Relaxed structures from a DFT study of Zr(NMe2)4 adsorbed on fluorinated β-Ga2O3(010), with 2.9 terminal F and 8.7 bridging F per nm²

They can include metastable forms and reference structures, such as a clean host or a free molecule. Learned potentials proposed many of the starting structures, and made any amorphous part.

A slab (C8F32Ga48H24N4O56Zr), relaxed in r2SCAN+rVV10 with the first 48 atoms held:
173
Lattice="11.595 0 0 -2.9132 11.8541 0 0 0 34" pbc="T T F"
F 0.421 1.846 5.002
F 6.207 1.847 5.006
F 2.45 10.017 5.001
F 8.243 10.016 5
F 1.438 5.93 5.186
F 7.235 5.929 5.186
F 4.337 5.929 5.371
F 10.134 5.93 5.371
Ga 0.072 5.023 6.224
Ga 5.868 5.022 6.224
Ga 2.802 6.839 6.224
Ga 8.6 6.838 6.224
F 1.545 0.019 6.572
F 7.342 0.02 6.572
Ga 1.179 1.976 6.566
Ga 6.975 1.976 6.567
O 1.456 3.825 6.609
F 4.438 3.794 6.647
O 7.253 3.825 6.608
F 10.237 3.793 6.646
O 1.418 8.035 6.608
O 7.216 8.034 6.609
F -1.565 8.067 6.646
F 4.232 8.066 6.645
Ga 1.692 9.885 6.566
Ga 7.489 9.884 6.566
F 1.327 11.842 6.574
F 7.125 11.844 6.573
O 0.003 5.939 7.832
O 2.871 5.923 7.832
O 5.801 5.938 7.832
O 8.669 5.922 7.832
O 2.711 2.022 7.922
O 8.508 2.022 7.923
Ga 2.882 4.02 7.894
Ga 8.68 4.019 7.893
Ga -0.009 7.841 7.893
Ga 5.79 7.84 7.894
O 0.161 9.838 7.921
O 5.959 9.839 7.92
Ga 4.268 1.071 8.055
Ga 10.066 1.071 8.054
O 0.104 1.823 8.086
O 5.9 1.823 8.087
O 2.77 10.037 8.085
O 8.567 10.038 8.085
Ga -1.396 10.79 8.053
Ga 4.402 10.79 8.053
Ga -0.049 4.849 9.316
Ga 5.765 4.838 9.307
Ga 2.917 7.015 9.328
Ga 8.708 7.019 9.312
O 4.151 3.972 9.375
O 9.952 3.952 9.374
O -1.28 7.899 9.376
O 4.524 7.889 9.388
O 7.331 3.827 9.47
O 1.532 3.863 9.46
O 1.345 8.025 9.473
O 7.131 8.009 9.472
O 10.062 0.047 9.573
O 4.254 0.068 9.589
Ga 7.146 1.827 9.57
Ga 1.342 1.862 9.552
Ga 1.548 10.014 9.566
Ga 7.324 9.992 9.561
O -1.397 11.805 9.581
O 4.407 11.768 9.626
O 5.871 5.848 10.849
O 0.064 5.888 10.844
O 8.635 5.97 10.835
Ga 8.77 4.046 10.891
Ga 2.952 4.109 10.874
O 2.823 6.029 10.891
Ga -0.09 7.799 10.885
Ga 5.692 7.769 10.922
O 2.77 2.1 10.972
O 8.582 2.052 10.994
O 0.082 9.786 10.983
O 5.88 9.777 11.015
Ga 4.345 1.104 11.123
Ga 10.157 1.066 11.107
O 5.99 1.904 11.095
O 0.146 1.982 11.054
O 2.697 9.935 11.102
O 8.505 9.877 11.069
Ga -1.5 10.781 11.115
Ga 4.314 10.797 11.234
O 4.188 4.084 12.337
Ga 5.844 4.778 12.334
Ga 8.658 6.992 12.348
O 10.015 4.115 12.374
Ga 0.04 4.892 12.377
Ga 2.89 7.064 12.429
O -1.302 7.729 12.393
O 4.547 7.732 12.443
Ga 1.413 1.943 12.522
O 1.586 3.933 12.483
O 7.425 3.889 12.502
O 7.102 7.911 12.503
O 1.297 7.969 12.548
O 1.429 0.041 12.586
O 4.251 0.064 12.633
Ga 7.225 1.836 12.618
Ga 7.207 9.919 12.55
Ga 1.404 10.017 12.557
O 7.219 11.829 12.589
O 4.352 11.784 12.823
F 5.658 2.228 13.716
F -0.123 2.167 13.809
Ga 3.107 4.005 13.847
F 5.774 5.799 13.847
F 8.576 5.933 13.848
F 8.807 9.706 13.761
O -0.02 9.78 13.828
F 2.87 9.853 13.805
O 8.672 2.102 13.853
O 2.758 2.182 13.88
Ga 8.905 3.946 13.858
F 0.049 5.917 13.892
F 2.703 5.902 13.86
Ga -0.178 7.916 13.872
O 5.886 9.666 13.923
Ga 5.726 7.785 14.017
Ga 10.077 0.912 14.175
Ga 4.121 1.014 14.227
Ga -1.414 10.971 14.184
Ga 4.48 10.763 14.476
F 4.061 7.839 15.027
F 8.667 11.84 15.061
F 2.688 0.044 15.281
F 6.007 11.852 15.296
F 5.334 0.402 15.358
F 3.843 4.157 15.447
F 9.412 4.163 15.526
H 8.596 7.762 15.518
F -0.556 7.766 15.585
H 2.252 9.209 15.818
H 7.701 9.264 15.831
H 7.478 5.609 15.859
N 6.513 7.514 15.861
C 7.789 8.212 16.099
H 5.735 5.554 16.197
C 6.652 6.123 16.353
N 4.011 10.292 16.359
C 2.624 9.838 16.62
H 1.726 7.233 16.672
H 1.94 10.676 16.748
H 2.105 5.514 16.768
Zr 4.735 8.236 17.041
H 6.656 0.408 17.115
H 8.07 8.127 17.152
C 2.147 6.463 17.316
H 6.897 6.147 17.423
C 4.305 11.36 17.354
H 5.362 11.592 17.368
H 2.59 9.273 17.576
N 3.517 6.761 17.698
H 7.034 10.213 17.819
H 4.08 4.735 17.881
H 1.498 6.374 18.198
H 4.008 11.011 18.348
C 4.093 5.665 18.462
H 5.127 5.876 18.746
N 5.716 8.847 18.749
C 6.781 9.832 18.809
H 7.695 9.405 19.245
H 3.529 5.501 19.391
H 6.49 10.688 19.433
H 4.56 7.694 20.085
C 5.407 8.38 20.093
H 6.267 7.868 20.549
H 5.149 9.225 20.745

A slab (C8F32Ga48H24N4O56Zr), relaxed in r2SCAN+rVV10 with the first 48 atoms held:
173
Lattice="11.595 0 0 -2.9132 11.8541 0 0 0 34" pbc="T T F"
F 0.421 1.846 5.002
F 6.207 1.847 5.006
F 2.45 10.017 5.001
F 8.243 10.016 5
F 1.438 5.93 5.186
F 7.235 5.929 5.186
F 4.337 5.929 5.371
F 10.134 5.93 5.371
Ga 0.072 5.023 6.224
Ga 5.868 5.022 6.224
Ga 2.802 6.839 6.224
Ga 8.6 6.838 6.224
F 1.545 0.019 6.572
F 7.342 0.02 6.572
Ga 1.179 1.976 6.566
Ga 6.975 1.976 6.567
O 1.456 3.825 6.609
F 4.438 3.794 6.647
O 7.253 3.825 6.608
F 10.237 3.793 6.646
O 1.418 8.035 6.608
O 7.216 8.034 6.609
F -1.565 8.067 6.646
F 4.232 8.066 6.645
Ga 1.692 9.885 6.566
Ga 7.489 9.884 6.566
F 1.327 11.842 6.574
F 7.125 11.844 6.573
O 0.003 5.939 7.832
O 2.871 5.923 7.832
O 5.801 5.938 7.832
O 8.669 5.922 7.832
O 2.711 2.022 7.922
O 8.508 2.022 7.923
Ga 2.882 4.02 7.894
Ga 8.68 4.019 7.893
Ga -0.009 7.841 7.893
Ga 5.79 7.84 7.894
O 0.161 9.838 7.921
O 5.959 9.839 7.92
Ga 4.268 1.071 8.055
Ga 10.066 1.071 8.054
O 0.104 1.823 8.086
O 5.9 1.823 8.087
O 2.77 10.037 8.085
O 8.567 10.038 8.085
Ga -1.396 10.79 8.053
Ga 4.402 10.79 8.053
Ga 5.761 4.844 9.31
Ga -0.048 4.855 9.329
Ga 2.916 7.024 9.312
Ga 8.713 7.014 9.318
O 4.154 3.967 9.367
O 9.947 3.967 9.386
O -1.267 7.878 9.398
O 4.522 7.897 9.385
O 7.326 3.836 9.472
O 1.536 3.867 9.456
O 1.342 8.017 9.479
O 7.135 8.01 9.462
O 4.245 0.061 9.586
O 10.071 0.053 9.575
Ga 7.139 1.832 9.571
Ga 1.34 1.865 9.55
Ga 1.544 10.007 9.568
Ga 7.324 9.996 9.553
O -1.4 11.807 9.581
O 4.407 11.773 9.62
O 5.86 5.869 10.847
Ga 2.958 4.103 10.862
Ga 8.754 4.063 10.9
O 0.084 5.859 10.884
O 2.839 6.024 10.867
O 8.634 5.99 10.852
Ga -0.081 7.78 10.928
Ga 5.7 7.783 10.905
O 0.142 2.017 11.048
O 2.763 2.097 10.973
O 8.574 2.067 10.985
O 0.08 9.774 10.99
O 5.878 9.779 10.978
Ga 4.333 1.088 11.128
Ga 10.155 1.099 11.095
O 5.972 1.891 11.087
O 2.696 9.918 11.096
O 8.519 9.87 11.064
Ga -1.488 10.783 11.114
Ga 4.306 10.793 11.22
O 4.21 4.059 12.304
Ga 5.842 4.816 12.344
O 9.972 4.135 12.415
Ga 0.017 4.866 12.42
Ga 8.697 7.03 12.368
Ga 2.862 7.069 12.38
Ga 1.413 1.949 12.52
O 1.587 3.934 12.508
O 7.38 3.855 12.489
O -1.217 7.631 12.47
O 4.517 7.751 12.457
O 7.112 7.931 12.469
Ga 7.218 9.955 12.516
O 4.227 0.038 12.629
O 10.121 0.002 12.567
O 1.393 0.056 12.576
Ga 7.194 1.841 12.607
O 1.277 7.947 12.56
Ga 1.398 9.995 12.568
O 4.321 11.796 12.794
F 8.362 5.883 13.746
O 8.649 2.113 13.847
F -0.162 2.177 13.784
F 5.649 2.172 13.764
Ga 3.157 3.97 13.824
F 5.755 5.843 13.837
F 2.753 5.891 13.803
O 5.865 9.715 13.806
F 8.744 9.736 13.794
O -0.096 9.806 13.807
F 2.86 9.766 13.779
O 2.78 2.156 13.877
Ga 8.827 3.963 13.882
Ga 5.751 7.86 13.903
Ga -0.148 7.969 14.038
F -0.05 5.663 14.12
Ga 10.025 0.892 14.172
Ga -1.478 11.002 14.18
Ga 4.128 0.951 14.255
Ga 4.472 10.789 14.435
F -1.805 7.446 15.036
F 11.536 0.039 15.068
F 8.841 0.033 15.299
F 2.618 0.059 15.294
F 5.32 0.203 15.326
F 3.97 4.169 15.377
H 0.706 3.322 15.529
F 5.943 7.583 15.622
H 2.611 8.244 15.61
N 9.069 4.357 15.771
H 2.283 6.495 15.793
H 6.925 4.144 15.938
H 7.492 5.822 15.887
N 0.553 7.726 15.876
F 4.098 10.145 16.02
C 1.995 7.49 16.109
H 10.301 2.664 16.177
C 7.726 4.826 16.254
H 0.825 9.807 16.295
H 8.556 2.382 16.415
Zr -0.934 6.028 16.392
C 9.365 3.111 16.52
C 1.083 3.534 16.531
H 2.171 3.644 16.48
H -0.848 9.224 16.477
C 0.205 8.967 16.617
H 8.557 8.101 16.912
H 0.874 2.647 17.148
N 0.462 4.723 17.077
H 2.203 7.586 17.178
H 7.734 4.846 17.346
H 9.49 3.339 17.582
H 0.369 8.805 17.687
C 8.642 7.718 17.93
N 9.647 6.663 18.023
H 2.216 5.29 18.108
H 7.653 7.343 18.217
C 1.143 5.157 18.29
H 0.751 6.115 18.649
H 8.893 8.553 18.597
H 1.023 4.425 19.101
H -1.239 5.25 19.42
C 9.677 6.1 19.361
H 8.677 5.753 19.654
H -1.603 6.846 20.104

A slab (C8F32Ga48H24N4O56Zr), relaxed in r2SCAN+rVV10 with the first 48 atoms held:
173
Lattice="11.595 0 0 -2.9132 11.8541 0 0 0 34" pbc="T T F"
F 0.421 1.846 5.002
F 6.207 1.847 5.006
F 2.45 10.017 5.001
F 8.243 10.016 5
F 1.438 5.93 5.186
F 7.235 5.929 5.186
F 4.337 5.929 5.371
F 10.134 5.93 5.371
Ga 0.072 5.023 6.224
Ga 5.868 5.022 6.224
Ga 2.802 6.839 6.224
Ga 8.6 6.838 6.224
F 1.545 0.019 6.572
F 7.342 0.02 6.572
Ga 1.179 1.976 6.566
Ga 6.975 1.976 6.567
O 1.456 3.825 6.609
F 4.438 3.794 6.647
O 7.253 3.825 6.608
F 10.237 3.793 6.646
O 1.418 8.035 6.608
O 7.216 8.034 6.609
F -1.565 8.067 6.646
F 4.232 8.066 6.645
Ga 1.692 9.885 6.566
Ga 7.489 9.884 6.566
F 1.327 11.842 6.574
F 7.125 11.844 6.573
O 0.003 5.939 7.832
O 2.871 5.923 7.832
O 5.801 5.938 7.832
O 8.669 5.922 7.832
O 2.711 2.022 7.922
O 8.508 2.022 7.923
Ga 2.882 4.02 7.894
Ga 8.68 4.019 7.893
Ga -0.009 7.841 7.893
Ga 5.79 7.84 7.894
O 0.161 9.838 7.921
O 5.959 9.839 7.92
Ga 4.268 1.071 8.055
Ga 10.066 1.071 8.054
O 0.104 1.823 8.086
O 5.9 1.823 8.087
O 2.77 10.037 8.085
O 8.567 10.038 8.085
Ga -1.396 10.79 8.053
Ga 4.402 10.79 8.053
Ga -0.04 4.846 9.318
Ga 5.751 4.83 9.302
Ga 2.909 7.031 9.302
Ga 8.726 7.006 9.344
O 4.148 3.946 9.37
O 9.948 3.968 9.383
O -1.271 7.909 9.38
O 4.522 7.897 9.381
O 1.53 3.835 9.462
O 7.333 3.844 9.465
O 1.339 8.04 9.48
O 7.139 8.004 9.464
Ga 7.33 9.991 9.548
O 10.054 0.043 9.566
O 4.25 0.073 9.596
Ga 1.35 1.835 9.562
Ga 7.146 1.848 9.554
Ga 1.525 10.023 9.551
O -1.405 11.778 9.61
O 4.415 11.789 9.6
O 5.863 5.846 10.839
O 0.08 5.885 10.839
O 2.838 6.004 10.835
Ga 2.949 4.068 10.875
Ga 8.763 4.104 10.898
O 8.656 6.024 10.907
Ga -0.099 7.802 10.917
Ga 5.723 7.755 10.887
O 2.766 2.046 11.003
O 8.588 2.067 10.979
O 0.073 9.835 11.036
O 5.868 9.762 10.987
Ga 10.149 1.063 11.097
O 0.171 1.906 11.077
O 5.979 1.909 11.073
O 8.49 9.89 11.071
O 2.674 9.966 11.069
Ga 4.353 1.075 11.16
Ga -1.525 10.807 11.2
Ga 4.303 10.789 11.164
O 4.21 4.053 12.331
Ga 5.851 4.794 12.338
Ga 2.858 7.086 12.312
O 1.593 3.927 12.438
O 10.017 4.125 12.372
Ga 0.047 4.888 12.37
O 4.53 7.722 12.41
O -1.2 7.772 12.429
Ga 7.257 1.874 12.534
O 7.42 3.879 12.453
Ga 8.767 7.04 12.48
O 7.122 7.884 12.501
O 1.301 7.993 12.506
Ga 7.197 9.929 12.513
Ga 1.359 10.029 12.532
Ga 1.391 1.851 12.581
O 7.13 11.838 12.579
O 4.312 0.101 12.746
O 4.317 11.81 12.73
O -1.529 11.778 12.778
F 2.932 9.721 13.629
F -0.17 2.175 13.75
F 5.753 2.217 13.752
Ga 3.049 4.045 13.795
F 8.425 5.839 13.844
F 2.796 5.958 13.769
O 5.858 9.642 13.846
F 8.648 9.647 13.788
O 8.604 2.132 13.877
O 2.726 2.221 13.881
Ga 8.922 3.971 13.868
F 0.2 5.838 13.923
F 5.816 5.801 13.862
Ga 5.725 7.769 13.875
Ga 0.013 7.841 14.094
O 0.114 9.798 14.06
Ga 9.963 0.935 14.163
Ga 4.195 1.213 14.287
Ga 4.491 10.746 14.276
Ga -1.611 10.793 14.46
F -1.563 7.504 14.892
F 11.296 0.083 15.085
H 3.082 8.093 15.084
F 2.749 0.088 15.165
F 5.755 11.81 15.248
F 3.74 4.202 15.414
F 9.633 4.1 15.47
F 5.431 7.635 15.601
H 6.889 1.013 15.68
N 1.09 8.052 15.828
F 3.339 10.559 15.754
C 2.523 7.705 15.925
H 2.672 6.625 15.973
N 4.795 0.933 16.098
Zr 1.008 10.344 16.107
H 6.214 2.483 16.343
H 9.28 8.342 16.322
C 6.163 1.391 16.385
N -1.461 10.305 16.397
H 0.399 6.199 16.601
H 8.135 9.652 16.609
H 2.909 1.796 16.66
H 2.959 8.132 16.838
C 9.144 9.285 16.828
H 1.561 0.535 16.931
C 0.424 7.256 16.887
C 3.914 1.674 17.048
H -0.599 7.579 17.045
H 4.306 2.678 17.212
C -1.77 11.459 17.29
H 6.47 1.079 17.388
H -2.85 11.593 17.365
H 0.986 7.348 17.82
H 9.197 9.141 17.912
H 2.997 10.995 17.853
H 3.867 1.148 18.007
N 1.06 10.151 18.11
H -1.386 11.263 18.292
C 2.345 10.611 18.638
H -0.663 9.172 18.789
H 2.879 9.786 19.127
C 0.258 9.596 19.175
H 2.198 11.41 19.376
H 0.806 8.803 19.7
H 0.011 10.366 19.919

A slab (C8F32Ga48H24N4O56Zr), relaxed in r2SCAN+rVV10 with the first 48 atoms held:
173
Lattice="11.595 0 0 -2.9132 11.8541 0 0 0 34" pbc="T T F"
F 0.421 1.846 5.002
F 6.207 1.847 5.006
F 2.45 10.017 5.001
F 8.243 10.016 5
F 1.438 5.93 5.186
F 7.235 5.929 5.186
F 4.337 5.929 5.371
F 10.134 5.93 5.371
Ga 0.072 5.023 6.224
Ga 5.868 5.022 6.224
Ga 2.802 6.839 6.224
Ga 8.6 6.838 6.224
F 1.545 0.019 6.572
F 7.342 0.02 6.572
Ga 1.179 1.976 6.566
Ga 6.975 1.976 6.567
O 1.456 3.825 6.609
F 4.438 3.794 6.647
O 7.253 3.825 6.608
F 10.237 3.793 6.646
O 1.418 8.035 6.608
O 7.216 8.034 6.609
F -1.565 8.067 6.646
F 4.232 8.066 6.645
Ga 1.692 9.885 6.566
Ga 7.489 9.884 6.566
F 1.327 11.842 6.574
F 7.125 11.844 6.573
O 0.003 5.939 7.832
O 2.871 5.923 7.832
O 5.801 5.938 7.832
O 8.669 5.922 7.832
O 2.711 2.022 7.922
O 8.508 2.022 7.923
Ga 2.882 4.02 7.894
Ga 8.68 4.019 7.893
Ga -0.009 7.841 7.893
Ga 5.79 7.84 7.894
O 0.161 9.838 7.921
O 5.959 9.839 7.92
Ga 4.268 1.071 8.055
Ga 10.066 1.071 8.054
O 0.104 1.823 8.086
O 5.9 1.823 8.087
O 2.77 10.037 8.085
O 8.567 10.038 8.085
Ga -1.396 10.79 8.053
Ga 4.402 10.79 8.053
Ga -0.041 4.844 9.314
Ga 5.761 4.853 9.32
Ga 2.912 7.013 9.324
Ga 8.703 7.018 9.315
O 4.155 3.973 9.375
O 9.952 3.959 9.375
O -1.283 7.889 9.376
O 4.519 7.888 9.395
O 7.33 3.846 9.469
O 1.538 3.854 9.464
O 1.337 8.011 9.467
O 7.129 8.012 9.475
O 4.262 0.057 9.582
O 10.058 0.056 9.578
Ga 7.14 1.848 9.564
Ga 1.348 1.853 9.556
Ga 1.538 10.002 9.563
Ga 7.327 9.997 9.557
O -1.394 11.794 9.594
O 4.403 11.788 9.605
O 8.612 5.985 10.849
Ga 2.968 4.085 10.883
Ga 8.77 4.068 10.89
O 0.065 5.864 10.853
O 5.859 5.872 10.864
O 2.831 6.01 10.879
Ga -0.102 7.778 10.887
Ga 5.68 7.785 10.932
O 2.783 2.082 10.974
O 8.58 2.077 10.984
O 0.082 9.77 10.982
O 5.874 9.774 10.987
Ga 4.356 1.087 11.116
Ga 10.161 1.095 11.103
O 5.973 1.944 11.082
O 0.172 1.971 11.067
O 2.706 9.893 11.085
O 8.501 9.895 11.071
Ga -1.49 10.78 11.147
Ga 4.306 10.788 11.173
O 4.207 4.096 12.348
O 10.001 4.119 12.376
Ga 0.05 4.843 12.377
Ga 5.846 4.826 12.37
Ga 2.859 7.023 12.413
Ga 8.634 6.999 12.371
O -1.326 7.734 12.383
O 1.617 3.913 12.503
O 7.414 3.901 12.513
O 4.51 7.729 12.495
O 1.274 7.934 12.523
O 7.081 7.941 12.534
Ga 7.214 9.979 12.536
O 4.294 0.007 12.601
O 10.126 0.024 12.59
Ga 1.438 1.897 12.552
Ga 7.23 1.886 12.581
Ga 1.408 9.961 12.551
O 4.318 11.839 12.704
O -1.461 11.85 12.65
F -0.128 2.224 13.768
F 5.66 2.199 13.766
O -0.007 9.738 13.836
F 2.911 9.7 13.791
F 8.733 9.73 13.782
O 5.812 9.781 13.813
O 2.837 2.123 13.852
O 8.651 2.105 13.861
Ga 3.126 3.959 13.856
Ga 8.903 3.956 13.877
F 5.841 5.843 13.872
F 0.094 5.897 13.867
F 2.776 5.919 13.891
F 8.576 5.938 13.867
Ga -0.206 7.881 13.872
Ga 5.708 7.912 13.977
Ga 4.221 0.932 14.206
Ga 10.08 0.944 14.193
Ga -1.394 10.921 14.285
Ga 4.361 10.881 14.324
F 0.021 0.12 15.025
F 5.66 0.096 15.06
F 2.887 0.022 15.275
F 5.999 11.839 15.314
F 3.842 4.108 15.455
F 9.465 4.143 15.523
F -0.736 7.658 15.525
H 4.218 6.243 15.945
N 5.745 7.75 15.891
H 7.728 6.94 15.954
H 3.617 7.923 15.977
F 4.269 10.164 16.036
H 6.449 5.737 16.107
H 8.694 8.684 16.114
H -1.809 10.092 16.075
C 4.407 7.252 16.318
C 6.739 6.756 16.371
C 9.088 9.477 16.744
H 7.172 0.701 16.784
Zr 6.042 9.928 17.275
N 8.094 10.284 17.339
H 4.374 7.21 17.409
H 0.654 0.126 17.462
H 6.798 6.821 17.459
H -1.789 9.046 17.454
C 7.468 0.834 17.819
H 8.017 1.783 17.893
C 8.703 11.356 18.109
N 5.358 11.579 18.301
H 6.551 0.941 18.417
H 10.858 0.139 18.557
N 5.928 8.737 18.923
H 3.848 9.082 18.941
H -2.25 10.954 18.906
H 7.942 8.263 19.251
C 4.624 8.596 19.541
H 4.34 7.541 19.662
C 6.969 8.14 19.728
C 5.603 11.757 19.722
H 9.036 0.853 19.913
H 6.795 7.065 19.882
H 6.221 10.953 20.123
H 4.662 11.792 20.291
H 4.604 9.059 20.538
H 7.017 8.601 20.727

The free adsorbate (C8H24N4Zr), relaxed in r2SCAN+rVV10:
37
C8H24N4Zr
Zr -0.068 -0.005 0.03
C 1.691 -1.912 -1.786
N 1.364 -0.574 -1.352
C 2.156 0.422 -2.04
H 1.526 -2.045 -2.866
H 2.746 -2.161 -1.589
H 1.074 -2.65 -1.267
H 3.232 0.306 -1.836
H 1.867 1.431 -1.73
H 2.027 0.365 -3.133
C -0.86 -2.659 1.006
N -1.432 -1.507 0.342
C -2.838 -1.666 0.061
H -0.925 -3.571 0.393
H 0.205 -2.493 1.226
H -1.353 -2.87 1.967
H -3.229 -0.775 -0.434
H -3.422 -1.822 0.98
H -3.029 -2.53 -0.593
C 2.182 1.068 1.877
N 0.852 0.505 1.801
C 0.309 0.227 3.113
H 2.58 1.26 0.876
H 2.887 0.394 2.388
H 2.188 2.022 2.426
H -0.688 -0.215 3.032
H 0.943 -0.474 3.679
H 0.22 1.141 3.718
C -1.084 3.048 -0.226
N -0.984 1.685 -0.686
C -1.577 1.493 -1.994
H -0.62 3.148 0.756
H -0.586 3.749 -0.914
H -2.132 3.373 -0.142
H -1.458 0.452 -2.326
H -2.655 1.711 -1.995
H -1.108 2.129 -2.76
